Relaxed structures: Cs2Pd2CoS4

One point defect at a time was put into Cs2Pd2CoS4: Co vacancy; Cs vacancy; O interstitial. The perfect cell has 36 atoms. Its lattice was held, and the atoms relaxed.

Cs2Pd2CoS4 (Fmmm), spin-polarized, relaxed in r2SCAN:
{"group": "Fmmm", "cell": {"a": 6.329, "b": 10.233, "c": 14.662}, "sites": [["Co", "4a", 0, 0, 0], ["Cs", "8i", 0, 0, 0.3374], ["Pd", "8e", 0.25, 0.25, 0], ["S", "16m", 0, 0.1603, 0.1021]]}

Cs2Pd2CoS4 (Fmmm), spin-polarized, relaxed in PBEsol:
{"group": "Fmmm", "cell": {"a": 6.265, "b": 10.032, "c": 14.455}, "sites": [["Co", "4a", 0, 0, 0], ["Cs", "8i", 0, 0, 0.3387], ["Pd", "8e", 0.25, 0.25, 0], ["S", "16m", 0, 0.1603, 0.103]]}

A neutral Co vacancy in Cs2Pd2CoS4 (Fmmm), 36-atom cell, spin-polarized, relaxed in r2SCAN:
{"group": "Immm", "cell": {"a": 10.233, "b": 12.659, "c": 14.662}, "sites": [["Co", "2d", 0, 0.5, 0], ["Co", "4h", 0, 0.2469, 0.5], ["Cs", "4i", 0, 0, 0.3278], ["Cs", "4j", 0, 0.5, 0.323], ["Cs", "8l", 0, 0.2319, 0.1528], ["Pd", "8n", 0.2368, 0.3755, 0.5], ["Pd", "8n", 0.2467, 0.1231, 0.5], ["S", "8m", 0.1608, 0.5, 0.1015], ["S", "8m", 0.1893, 0, 0.1058], ["S", "16o", 0.1598, 0.2466, 0.3961]]}

A neutral Co vacancy in Cs2Pd2CoS4 (Fmmm), 36-atom cell, spin-polarized, relaxed in PBEsol:
{"group": "Immm", "cell": {"a": 10.032, "b": 12.53, "c": 14.455}, "sites": [["Co", "2d", 0, 0.5, 0], ["Co", "4h", 0, 0.2477, 0.5], ["Cs", "4i", 0, 0, 0.332], ["Cs", "4j", 0, 0.5, 0.3304], ["Cs", "8l", 0, 0.237, 0.1564], ["Pd", "8n", 0.2426, 0.3753, 0.5], ["Pd", "8n", 0.2493, 0.1243, 0.5], ["S", "8m", 0.1607, 0.5, 0.103], ["S", "8m", 0.1801, 0, 0.1059], ["S", "16o", 0.1598, 0.2482, 0.3962]]}

A neutral Cs vacancy in Cs2Pd2CoS4 (Fmmm), 36-atom cell, spin-polarized, relaxed in r2SCAN:
{"group": "Imm2", "cell": {"a": 10.233, "b": 12.659, "c": 14.662}, "sites": [["Co", "2a", 0, 0, 0.4996], ["Co", "2b", 0, 0.5, 0.5026], ["Co", "4d", 0, 0.2504, 0.0006], ["Cs", "2a", 0, 0, 0.1666], ["Cs", "2a", 0, 0, 0.8373], ["Cs", "2b", 0, 0.5, 0.8432], ["Cs", "4d", 0, 0.2507, 0.6633], ["Cs", "4d", 0, 0.2707, 0.3228], ["Pd", "8e", 0.2476, 0.1253, 0.4999], ["Pd", "8e", 0.2491, 0.1249, 0.0018], ["S", "4c", 0.1607, 0.5, 0.4008], ["S", "4c", 0.1608, 0, 0.6016], ["S", "4c", 0.161, 0, 0.397], ["S", "4c", 0.1616, 0.5, 0.6043], ["S", "8e", 0.161, 0.2515, 0.1019], ["S", "8e", 0.1615, 0.2496, 0.8986]]}

A neutral Cs vacancy in Cs2Pd2CoS4 (Fmmm), 36-atom cell, spin-polarized, relaxed in PBEsol:
{"group": "Imm2", "cell": {"a": 10.032, "b": 12.53, "c": 14.455}, "sites": [["Co", "2a", 0, 0, 0.5025], ["Co", "2b", 0, 0.5, 0.4997], ["Co", "4d", 0, 0.2512, 0.0003], ["Cs", "2a", 0, 0, 0.8445], ["Cs", "2b", 0, 0.5, 0.1656], ["Cs", "2b", 0, 0.5, 0.8379], ["Cs", "4d", 0, 0.2313, 0.3254], ["Cs", "4d", 0, 0.2506, 0.6616], ["Pd", "8e", 0.2485, 0.3747, 0.4999], ["Pd", "8e", 0.2494, 0.3753, 0.0017], ["S", "4c", 0.1605, 0, 0.3994], ["S", "4c", 0.1609, 0.5, 0.3964], ["S", "4c", 0.161, 0.5, 0.6023], ["S", "4c", 0.1615, 0, 0.6052], ["S", "8e", 0.1606, 0.2489, 0.1029], ["S", "8e", 0.1616, 0.2509, 0.8975]]}

A neutral O interstitial in Cs2Pd2CoS4 (Fmmm), 36-atom cell, spin-polarized, relaxed in r2SCAN:
37
Lattice="0 10.2332 0 6.3293 -5.1166 7.3308 6.3293 -5.1166 -7.3308" pbc="T T T"
S 6.358 3.431 -5.858
S 6.461 -3.523 -5.812
Cs 6.386 -0.013 -4.953
O 9.533 -6.809 -2.748
Cs 6.445 -5.168 -2.443
Cs 3.204 0.002 -2.399
Cs 9.533 0.036 -2.425
S 3.204 6.776 -1.552
S 9.533 -3.533 -1.498
S 6.41 -1.668 -1.523
S 6.353 1.624 -1.49
S 3.204 3.486 -1.54
S 9.533 -6.811 -1.226
Co 3.204 5.138 -0.057
Pd 11.153 -7.755 0.045
Co 9.533 -5.13 0.047
Pd 4.793 -2.558 -0.047
Pd 7.958 -2.602 -0.002
Pd 11.108 -2.602 -0.002
Co 0.057 -0.034 -0.009
Co 6.351 -0.034 -0.009
Pd 7.913 2.478 0.045
Pd 1.637 2.579 -0.021
Pd 4.77 2.579 -0.021
Pd 1.614 7.675 -0.047
S 3.204 6.761 1.436
S 9.533 -3.454 1.53
S 6.378 -1.685 1.472
S 6.276 1.594 1.518
S 3.204 3.521 1.458
S 9.533 -6.794 1.566
Cs 3.204 0.009 2.255
Cs 6.351 -5.13 2.378
Cs 9.533 -0.037 2.405
Cs 6.291 -0.052 4.888
S 6.383 -3.493 5.841
S 6.327 3.449 5.808

A neutral O interstitial in Cs2Pd2CoS4 (Fmmm), 36-atom cell, spin-polarized, relaxed in PBEsol:
37
Lattice="0 10.0324 0 6.2651 -5.0162 7.2277 6.2651 -5.0162 -7.2277" pbc="T T T"
S 6.33 3.364 -5.755
S 6.377 -3.466 -5.713
Cs 6.31 -0.016 -4.91
O 9.436 -6.664 -2.739
Cs 6.393 -5.065 -2.379
Cs 3.171 -0.022 -2.358
Cs 9.436 0.059 -2.375
S 3.171 6.606 -1.55
S 9.436 -3.404 -1.48
S 6.314 -1.63 -1.514
S 6.31 1.577 -1.479
S 3.171 3.373 -1.533
S 9.436 -6.631 -1.211
Co 3.171 4.997 -0.061
Co 9.436 -4.976 0.036
Pd 4.737 -2.546 -0.047
Pd 7.868 -2.501 -0.003
Pd 11.005 -2.502 -0.003
Co 0.063 -0.039 -0.004
Co 6.279 -0.039 -0.004
Pd 1.613 2.492 -0.021
Pd 4.729 2.492 -0.021
Pd 1.605 7.486 -0.047
Pd 11.033 -7.587 0.054
Pd 7.839 2.446 0.054
S 3.171 6.586 1.43
S 9.436 -6.611 1.544
S 9.436 -3.343 1.522
S 6.277 -1.652 1.473
S 6.23 1.55 1.514
S 3.171 3.416 1.451
Cs 3.171 -0.006 2.194
Cs 6.297 -5.032 2.318
Cs 9.436 -0.008 2.359
Cs 6.214 -0.049 4.849
S 6.297 -3.439 5.749
S 6.294 3.386 5.714
